Relaxed structures from a DFT study of dicobalt hexacarbonyl tert-butylacetylene adsorbed on fluorinated monoclinic HfO2(-111), with 18.3 F per nm²

They can include metastable forms and reference structures, such as a clean host or a free molecule. Learned potentials proposed many of the starting structures, and made any amorphous part.

A slab (C12Co2F48H10Hf36O54), relaxed in r2SCAN+rVV10 with the first 48 atoms held:
162
Lattice="11.8704 0 0 -4.9449 11.0328 0 0 0 35" pbc="T T F"
F 9.338 1.95 5.002
F 3.736 5.632 5
F -1.868 9.308 5
F 0.893 5.012 5.549
F 6.496 1.331 5.55
F 7.156 8.689 5.55
F 2.478 2.905 5.79
F 8.741 6.584 5.793
F 3.136 10.257 5.793
F -0.059 2.375 5.91
F 6.208 6.051 5.912
F 0.603 9.726 5.913
F 7.902 3.656 6.112
F 2.297 7.333 6.113
F -3.308 11.009 6.113
F 10.588 0.273 6.436
F 4.982 3.952 6.436
F -0.624 7.63 6.437
O 4.238 0.622 6.831
Hf 9.644 2.478 6.787
O -1.368 4.301 6.831
Hf 4.039 6.155 6.787
O 4.898 7.978 6.832
Hf -1.566 9.832 6.787
Hf 6.326 0.195 7.047
Hf 0.721 3.875 7.045
Hf 6.986 7.552 7.046
Hf 3.796 2.488 7.232
Hf -1.809 6.166 7.234
Hf 4.457 9.844 7.234
F 8.348 0.873 7.5
F 2.743 4.551 7.499
F -2.862 8.229 7.502
Hf 0.484 0.349 7.714
Hf 6.749 4.027 7.713
Hf 1.143 7.705 7.713
F 1.806 2.053 7.871
O 5.873 2.157 7.941
F 8.072 5.729 7.873
O 0.267 5.835 7.941
F 2.467 9.407 7.875
O 6.533 9.512 7.942
O -0.677 2.062 8.205
O 5.588 5.74 8.205
O -0.017 9.419 8.206
O 8.494 3.226 8.455
O 2.889 6.904 8.455
O -2.716 10.583 8.455
O 3.811 2.91 9.183
O -1.795 6.587 9.175
O 4.474 10.272 9.167
O 6.598 0.204 9.482
O 1.007 3.888 9.504
O 7.263 7.556 9.483
O 0.212 0.254 9.818
O 6.474 3.929 9.819
O 0.876 7.602 9.816
Hf 5.502 1.975 10.11
Hf -0.119 5.661 10.113
Hf 6.17 9.325 10.086
O 4.214 0.418 10.286
Hf -0.285 2.323 10.305
O -1.4 4.1 10.265
Hf 5.977 5.992 10.296
O 4.864 7.777 10.253
Hf 0.366 9.665 10.286
O 9.643 1.685 10.548
Hf 8.531 3.468 10.516
O 4.022 5.36 10.54
Hf 2.933 7.152 10.494
O -1.584 9.041 10.506
Hf -2.685 10.818 10.508
Hf 8.351 0.13 10.707
Hf 2.758 3.788 10.735
Hf -2.848 7.484 10.733
O 1.768 1.846 10.993
O 8.031 5.527 10.981
O 2.419 9.205 10.982
O 7.255 1.901 11.33
O -3.973 9.254 11.336
O 1.639 5.581 11.366
O 5.086 10.202 11.628
O 4.431 2.845 11.686
O -1.15 6.569 11.659
O 6.011 6.282 12.336
O 0.376 9.846 12.346
O -0.223 2.637 12.352
O 8.892 3.717 12.618
O 3.266 7.384 12.601
O -2.33 11.03 12.584
O 3.031 10.962 12.84
F 0.133 0.086 12.913
O 2.388 3.599 12.909
F 6.428 3.754 12.915
O -3.251 7.306 12.866
Hf 1.489 1.741 13.081
Hf 7.741 5.448 13.064
Hf 2.136 9.114 13.077
F 0.815 7.37 13.182
F 5.559 1.171 13.301
F 6.142 8.585 13.314
F -0.134 5.01 13.425
Hf 2.028 5.594 13.586
Hf 5.085 10.639 13.565
Hf 7.582 1.901 13.741
Hf 4.5 3.272 13.658
Hf -1.232 6.987 13.676
Hf -3.704 9.3 13.74
O 4.065 5.17 13.837
O 9.682 1.495 13.878
O -1.65 8.891 13.966
Hf -0.748 10.666 14.007
Hf -1.389 3.347 14.061
Hf 4.865 7.01 14.056
F 3.313 1.704 14.255
F -2.428 5.469 14.387
F 3.908 9.151 14.367
F 0.385 2.192 14.696
F 6.581 5.789 14.684
F 1.022 9.562 14.69
F 2.779 7.013 14.905
F -2.988 10.836 14.876
F 5.986 2.774 14.961
F 8.419 3.318 14.952
F 6.409 10.233 15.004
F 7.536 0.703 15.223
F 1.562 4.734 15.208
F 8.004 8.142 15.234
F -0.331 6.818 15.352
F 4.457 0.131 15.824
F -1.084 3.795 15.874
F 5.189 7.481 15.855
O 3.81 3.516 15.961
C 3.067 3.221 16.811
O -0.17 1.014 17.37
C 0.692 1.712 17.633
O 6.151 1.803 17.803
O -2.463 9.937 17.83
Co 2.009 2.835 18.114
C 1.053 4.317 18.147
O 0.447 5.282 18.148
C 5.136 1.596 18.279
C -2.028 10.856 18.345
H 3.967 5.447 18.42
H 5.342 4.35 18.618
Co 3.588 1.286 19.131
C 4.658 5.016 19.146
H 5.245 5.83 19.574
C 3.143 3.101 19.714
C 2.137 2.261 19.98
H 2.186 5.625 20.217
C 3.904 4.277 20.252
C 4.185 0.546 20.595
H 1.397 2.02 20.726
H 5.65 3.114 20.841
C 2.91 5.232 20.931
C 4.902 3.762 21.3
H 3.452 6.079 21.358
O 4.554 0.062 21.563
H 2.369 4.729 21.733
H 5.417 4.609 21.758
H 4.394 3.202 22.087

A slab (C12Co2F48H10Hf36O54), relaxed in r2SCAN+rVV10 with the first 48 atoms held:
162
Lattice="11.8704 0 0 -4.9449 11.0328 0 0 0 35" pbc="T T F"
F 9.338 1.95 5.002
F 3.736 5.632 5
F -1.868 9.308 5
F 0.893 5.012 5.549
F 6.496 1.331 5.55
F 7.156 8.689 5.55
F 2.478 2.905 5.79
F 8.741 6.584 5.793
F 3.136 10.257 5.793
F -0.059 2.375 5.91
F 6.208 6.051 5.912
F 0.603 9.726 5.913
F 7.902 3.656 6.112
F 2.297 7.333 6.113
F -3.308 11.009 6.113
F 10.588 0.273 6.436
F 4.982 3.952 6.436
F -0.624 7.63 6.437
O 4.238 0.622 6.831
Hf 9.644 2.478 6.787
O -1.368 4.301 6.831
Hf 4.039 6.155 6.787
O 4.898 7.978 6.832
Hf -1.566 9.832 6.787
Hf 6.326 0.195 7.047
Hf 0.721 3.875 7.045
Hf 6.986 7.552 7.046
Hf 3.796 2.488 7.232
Hf -1.809 6.166 7.234
Hf 4.457 9.844 7.234
F 8.348 0.873 7.5
F 2.743 4.551 7.499
F -2.862 8.229 7.502
Hf 0.484 0.349 7.714
Hf 6.749 4.027 7.713
Hf 1.143 7.705 7.713
F 1.806 2.053 7.871
O 5.873 2.157 7.941
F 8.072 5.729 7.873
O 0.267 5.835 7.941
F 2.467 9.407 7.875
O 6.533 9.512 7.942
O -0.677 2.062 8.205
O 5.588 5.74 8.205
O -0.017 9.419 8.206
O 8.494 3.226 8.455
O 2.889 6.904 8.455
O -2.716 10.583 8.455
O 3.812 2.912 9.185
O -1.791 6.586 9.168
O 4.472 10.275 9.168
O 6.596 0.213 9.485
O 1.007 3.882 9.497
O 7.261 7.557 9.471
O 0.212 0.252 9.815
O 6.474 3.928 9.819
O 0.872 7.601 9.816
Hf 5.496 1.981 10.114
Hf -0.097 5.648 10.092
Hf 6.159 9.328 10.087
O 4.867 7.776 10.248
O 4.208 0.421 10.282
Hf -0.289 2.315 10.295
O -1.394 4.099 10.265
Hf 5.973 5.991 10.293
Hf 0.368 9.669 10.291
O 9.635 1.688 10.536
Hf 8.53 3.471 10.513
O 4.029 5.363 10.538
Hf 2.928 7.152 10.509
O -1.582 9.037 10.521
Hf -2.682 10.819 10.506
Hf 8.347 0.133 10.713
Hf 2.757 3.802 10.748
Hf -2.865 7.483 10.704
O 1.768 1.842 10.988
O 8.026 5.529 10.98
O 2.413 9.213 10.972
O 7.251 1.909 11.342
O -3.973 9.252 11.329
O 1.648 5.577 11.356
O -1.172 6.548 11.628
O 5.09 10.211 11.636
O 4.427 2.857 11.7
O -0.252 2.568 12.347
O 6.017 6.277 12.34
O 0.386 9.894 12.345
O 8.908 3.736 12.612
O 3.317 7.441 12.589
O -2.323 11.031 12.602
O -3.236 7.306 12.84
O 3.029 10.967 12.841
F 0.157 0.047 12.938
O 2.359 3.599 12.889
F 6.423 3.759 12.931
F 0.832 7.404 12.938
Hf 1.487 1.747 13.068
Hf 7.75 5.449 13.075
Hf 2.147 9.12 13.076
F 5.52 1.183 13.314
F -0.139 4.916 13.297
F 6.152 8.589 13.327
Hf -1.169 6.962 13.573
Hf 5.096 10.63 13.582
Hf 4.469 3.29 13.67
Hf 1.911 5.578 13.709
Hf -3.679 9.262 13.708
Hf 7.55 1.892 13.751
O 3.998 5.179 13.842
O 9.643 1.477 13.909
Hf -1.405 3.309 14.034
Hf 4.848 6.995 14.02
O -1.6 8.831 13.963
Hf -0.744 10.65 14.02
F 3.273 1.745 14.324
F -2.383 5.522 14.383
F 3.899 9.172 14.388
F 0.343 2.113 14.69
F 6.576 5.773 14.681
F 0.997 9.486 14.687
F 8.407 3.342 14.933
F 2.717 7.033 14.891
F -2.905 10.723 14.903
F 5.965 2.778 14.968
F 0.129 6.585 15.022
F 6.412 10.25 15.034
F 7.462 0.696 15.225
F 1.635 4.468 15.209
F 8.004 8.128 15.22
F 4.501 0.138 15.822
F -1.044 3.886 15.801
F 5.159 7.473 15.822
O 3.935 3.67 16.092
H 1.752 1.12 16.389
C 3.639 3.198 17.114
O 10.254 1.438 17.34
H -2.596 9.443 17.343
C 1.846 1.344 17.432
C -0.698 1.824 17.902
O 0.722 5.197 17.935
H 6.945 9.903 18.134
C 0.722 4.087 18.189
C -2.229 9.474 18.371
H -1.188 9.793 18.357
Co 3.211 2.223 18.496
C 1.88 0.745 18.628
C 4.652 1.223 18.627
O 5.62 0.627 18.73
Co 0.774 2.365 18.675
H -2.269 8.462 18.78
C 7.313 9.905 19.162
C -3.104 10.405 19.227
H 7.266 8.883 19.541
H 6.655 10.528 19.769
C 3.332 3.054 20.059
C 0.373 2.376 20.419
C -2.618 10.41 20.675
H -1.578 10.734 20.737
O 3.411 3.611 21.054
H -2.687 9.405 21.096
H 1.723 0.045 21.291
O 0.079 2.345 21.521

A slab (C12Co2F48H10Hf36O54), relaxed in r2SCAN+rVV10 with the first 48 atoms held:
162
Lattice="11.8704 0 0 -4.9449 11.0328 0 0 0 35" pbc="T T F"
F 9.338 1.95 5.002
F 3.736 5.632 5
F -1.868 9.308 5
F 0.893 5.012 5.549
F 6.496 1.331 5.55
F 7.156 8.689 5.55
F 2.478 2.905 5.79
F 8.741 6.584 5.793
F 3.136 10.257 5.793
F -0.059 2.375 5.91
F 6.208 6.051 5.912
F 0.603 9.726 5.913
F 7.902 3.656 6.112
F 2.297 7.333 6.113
F -3.308 11.009 6.113
F 10.588 0.273 6.436
F 4.982 3.952 6.436
F -0.624 7.63 6.437
O 4.238 0.622 6.831
Hf 9.644 2.478 6.787
O -1.368 4.301 6.831
Hf 4.039 6.155 6.787
O 4.898 7.978 6.832
Hf -1.566 9.832 6.787
Hf 6.326 0.195 7.047
Hf 0.721 3.875 7.045
Hf 6.986 7.552 7.046
Hf 3.796 2.488 7.232
Hf -1.809 6.166 7.234
Hf 4.457 9.844 7.234
F 8.348 0.873 7.5
F 2.743 4.551 7.499
F -2.862 8.229 7.502
Hf 0.484 0.349 7.714
Hf 6.749 4.027 7.713
Hf 1.143 7.705 7.713
F 1.806 2.053 7.871
O 5.873 2.157 7.941
F 8.072 5.729 7.873
O 0.267 5.835 7.941
F 2.467 9.407 7.875
O 6.533 9.512 7.942
O -0.677 2.062 8.205
O 5.588 5.74 8.205
O -0.017 9.419 8.206
O 8.494 3.226 8.455
O 2.889 6.904 8.455
O -2.716 10.583 8.455
O 3.811 2.909 9.183
O -1.795 6.587 9.175
O 4.474 10.272 9.167
O 6.598 0.204 9.481
O 1.006 3.888 9.504
O 7.263 7.556 9.483
O 0.212 0.253 9.817
O 6.473 3.928 9.819
O 0.876 7.602 9.816
Hf 5.502 1.975 10.11
Hf -0.12 5.661 10.113
Hf 6.17 9.324 10.086
O 4.214 0.418 10.286
Hf -0.285 2.323 10.305
O -1.4 4.1 10.265
Hf 5.977 5.992 10.296
O 4.864 7.777 10.253
Hf 0.366 9.665 10.286
O 9.643 1.685 10.548
Hf 8.531 3.468 10.516
O 4.022 5.36 10.54
Hf 2.933 7.152 10.494
O -1.584 9.041 10.506
Hf -2.685 10.818 10.508
Hf 8.351 0.129 10.707
Hf 2.758 3.787 10.736
Hf -2.848 7.484 10.733
O 1.768 1.846 10.993
O 8.031 5.526 10.981
O 2.419 9.205 10.982
O 7.254 1.901 11.33
O -3.973 9.254 11.336
O 1.639 5.581 11.366
O 5.085 10.202 11.628
O 4.431 2.845 11.687
O -1.151 6.569 11.659
O 6.01 6.28 12.336
O 0.375 9.845 12.346
O -0.223 2.637 12.352
O 8.891 3.716 12.618
O 3.267 7.383 12.601
O -2.328 11.031 12.583
O 3.031 10.961 12.84
F 0.132 0.085 12.912
O 2.388 3.598 12.909
F 6.427 3.753 12.916
O -3.251 7.305 12.866
Hf 1.488 1.74 13.082
Hf 7.741 5.448 13.064
Hf 2.136 9.113 13.077
F 0.814 7.369 13.18
F 5.558 1.17 13.301
F 6.141 8.584 13.313
F -0.134 5.01 13.425
Hf 2.026 5.592 13.588
Hf 5.084 10.639 13.565
Hf 7.582 1.901 13.742
Hf 4.499 3.272 13.658
Hf -1.232 6.987 13.675
Hf -3.706 9.299 13.74
O 4.064 5.169 13.84
O 9.681 1.495 13.877
O -1.652 8.891 13.967
Hf -0.748 10.665 14.006
Hf -1.389 3.346 14.06
Hf 4.865 7.009 14.056
F 3.313 1.704 14.257
F -2.428 5.469 14.386
F 3.907 9.151 14.367
F 0.383 2.191 14.696
F 6.582 5.789 14.683
F 1.022 9.562 14.69
F 2.776 7.014 14.904
F -2.992 10.839 14.873
F 5.985 2.773 14.962
F 8.419 3.317 14.953
F 6.408 10.231 15.003
F 7.536 0.702 15.223
F 1.564 4.73 15.209
F 8.002 8.141 15.234
F -0.328 6.816 15.35
F 4.453 0.127 15.824
F -1.083 3.796 15.873
F 5.185 7.478 15.856
O 3.811 3.512 15.969
C 3.07 3.217 16.82
O -0.18 1.022 17.353
C 0.683 1.716 17.62
O 6.137 1.78 17.82
O -2.48 9.919 17.803
Co 2.004 2.827 18.117
C 1.059 4.317 18.157
O 0.459 5.285 18.159
C 5.119 1.572 18.29
C -2.048 10.835 18.325
H 3.984 5.421 18.492
H 5.347 4.311 18.705
Co 3.565 1.256 19.129
C 4.656 4.975 19.227
C 3.118 3.064 19.736
H 5.24 5.779 19.679
C 2.106 2.222 19.976
C 3.874 4.227 20.306
H 2.168 5.589 20.257
C 4.148 0.499 20.59
H 1.355 1.971 20.707
H 5.598 3.041 20.915
C 2.874 5.179 20.98
C 4.846 3.689 21.368
H 3.412 6.014 21.432
O 4.506 0.004 21.556
H 5.359 4.525 21.848
H 2.312 4.666 21.762
H 4.317 3.123 22.137

A slab (C12Co2F48H10Hf36O54), relaxed in r2SCAN+rVV10 with the first 48 atoms held:
162
Lattice="11.8704 0 0 -4.9449 11.0328 0 0 0 35" pbc="T T F"
F 9.338 1.95 5.002
F 3.736 5.632 5
F -1.868 9.308 5
F 0.893 5.012 5.549
F 6.496 1.331 5.55
F 7.156 8.689 5.55
F 2.478 2.905 5.79
F 8.741 6.584 5.793
F 3.136 10.257 5.793
F -0.059 2.375 5.91
F 6.208 6.051 5.912
F 0.603 9.726 5.913
F 7.902 3.656 6.112
F 2.297 7.333 6.113
F -3.308 11.009 6.113
F 10.588 0.273 6.436
F 4.982 3.952 6.436
F -0.624 7.63 6.437
O 4.238 0.622 6.831
Hf 9.644 2.478 6.787
O -1.368 4.301 6.831
Hf 4.039 6.155 6.787
O 4.898 7.978 6.832
Hf -1.566 9.832 6.787
Hf 6.326 0.195 7.047
Hf 0.721 3.875 7.045
Hf 6.986 7.552 7.046
Hf 3.796 2.488 7.232
Hf -1.809 6.166 7.234
Hf 4.457 9.844 7.234
F 8.348 0.873 7.5
F 2.743 4.551 7.499
F -2.862 8.229 7.502
Hf 0.484 0.349 7.714
Hf 6.749 4.027 7.713
Hf 1.143 7.705 7.713
F 1.806 2.053 7.871
O 5.873 2.157 7.941
F 8.072 5.729 7.873
O 0.267 5.835 7.941
F 2.467 9.407 7.875
O 6.533 9.512 7.942
O -0.677 2.062 8.205
O 5.588 5.74 8.205
O -0.017 9.419 8.206
O 8.494 3.226 8.455
O 2.889 6.904 8.455
O -2.716 10.583 8.455
O 3.811 2.918 9.167
O -1.793 6.589 9.187
O 4.475 10.264 9.168
O 6.6 0.202 9.471
O 0.99 3.891 9.485
O 7.272 7.559 9.498
O 0.212 0.245 9.816
O 6.477 3.929 9.814
O 0.868 7.605 9.819
Hf 5.498 1.973 10.086
Hf -0.11 5.658 10.116
Hf 6.167 9.325 10.092
O 4.206 0.421 10.249
Hf -0.293 2.313 10.291
O -1.397 4.098 10.282
Hf 5.976 5.992 10.295
O 4.871 7.776 10.265
Hf 0.367 9.669 10.294
O 9.627 1.682 10.521
Hf 8.528 3.463 10.506
O 4.029 5.365 10.535
Hf 2.925 7.148 10.512
O -1.577 9.04 10.539
Hf -2.678 10.829 10.509
Hf 8.345 0.127 10.703
Hf 2.741 3.81 10.712
Hf -2.849 7.48 10.749
O 1.753 1.857 10.973
O 8.033 5.519 10.989
O 2.419 9.207 10.98
O 7.236 1.897 11.328
O 1.645 5.586 11.343
O -3.958 9.254 11.357
O 4.429 2.856 11.635
O 5.092 10.225 11.628
O -1.179 6.534 11.701
O -0.275 2.538 12.345
O 6.012 6.246 12.346
O 0.41 9.954 12.341
O 2.656 0.083 12.59
O 8.886 3.674 12.602
O 3.303 7.414 12.611
O 2.367 3.611 12.841
O 3.028 10.983 12.84
F 0.171 0.048 12.938
F 6.421 3.724 12.938
O -3.247 7.277 12.89
F 0.817 7.436 12.932
Hf 1.486 1.764 13.076
Hf 7.751 5.424 13.068
Hf 2.143 9.126 13.075
F 5.491 1.235 13.328
F -0.086 4.861 13.316
F 6.126 8.594 13.297
Hf 4.434 3.275 13.582
Hf 5.095 10.639 13.572
Hf 7.531 1.906 13.705
Hf -1.138 6.966 13.672
Hf -3.695 9.256 13.711
Hf 1.943 5.57 13.752
O 4.036 5.155 13.908
O -1.608 8.855 13.85
O 9.609 1.475 13.964
Hf -1.406 3.294 14.021
Hf 4.859 6.987 14.033
Hf -0.758 10.672 14.022
F -2.334 5.42 14.322
F 3.237 1.816 14.388
F 3.881 9.2 14.382
F 0.337 2.132 14.687
F 6.607 5.791 14.689
F 0.972 9.452 14.682
F 8.302 3.367 14.902
F 2.8 7.021 14.931
F -2.89 10.712 14.892
F 5.747 2.898 15.035
F 0.357 6.458 14.97
F 6.393 10.263 15.023
F 7.34 0.774 15.219
F 1.855 4.374 15.226
F 7.898 8.147 15.21
F 4.498 0.119 15.823
F -1.11 3.811 15.825
F 5.22 7.564 15.799
O -1.687 7.323 16.101
H 7.967 4.786 16.384
C -1.998 6.85 17.117
H 8.564 2.079 17.328
O 4.597 5.122 17.327
C 8.061 5.008 17.427
C 5.517 5.5 17.893
O 6.962 8.864 17.94
H 6.226 2.543 18.101
C 6.952 7.753 18.192
C 8.921 2.1 18.359
H 9.964 2.415 18.359
Co -2.442 5.877 18.497
C 8.089 4.405 18.62
C -1.008 4.87 18.644
Co 6.991 6.029 18.671
H 8.873 1.085 18.76
O -0.044 4.271 18.762
C 6.588 2.534 19.132
C 8.042 3.029 19.212
H 6.535 1.508 19.5
H 5.927 3.153 19.741
C -2.328 6.713 20.057
C 6.584 6.032 20.414
C 8.515 3.024 20.664
H 9.555 3.345 20.736
O -2.252 7.273 21.05
H 8.44 2.016 21.077
H 7.907 3.689 21.28
O 6.286 5.996 21.515

The free adsorbate (C12Co2H10O6), relaxed in r2SCAN+rVV10:
30
C12Co2H10O6
C 1.48 0.597 1.96
C 0.553 1.122 0.854
C -0.446 2.114 1.469
C 1.384 1.827 -0.216
C -0.215 -0.033 0.282
C -1.221 -0.876 0.559
Co 0.228 -1.861 -0.285
C 1.69 -1.576 -1.266
O 2.64 -1.397 -1.875
C -0.512 -3.349 -0.933
O -0.992 -4.297 -1.349
C 0.923 -2.535 1.171
O 1.354 -2.989 2.128
Co -1.366 -0.302 -1.288
C -2.391 1.11 -1.171
O -3.079 2.021 -1.113
C -0.336 0.17 -2.66
O 0.342 0.466 -3.531
C -2.581 -1.456 -1.915
O -3.377 -2.185 -2.283
H 1.988 1.436 2.439
H 2.236 -0.072 1.549
H 0.916 0.057 2.724
H -1.057 1.632 2.234
H 0.097 2.94 1.933
H -1.107 2.532 0.71
H 2.083 1.137 -0.692
H 0.743 2.254 -0.989
H 1.962 2.638 0.233
H -1.94 -1.126 1.323
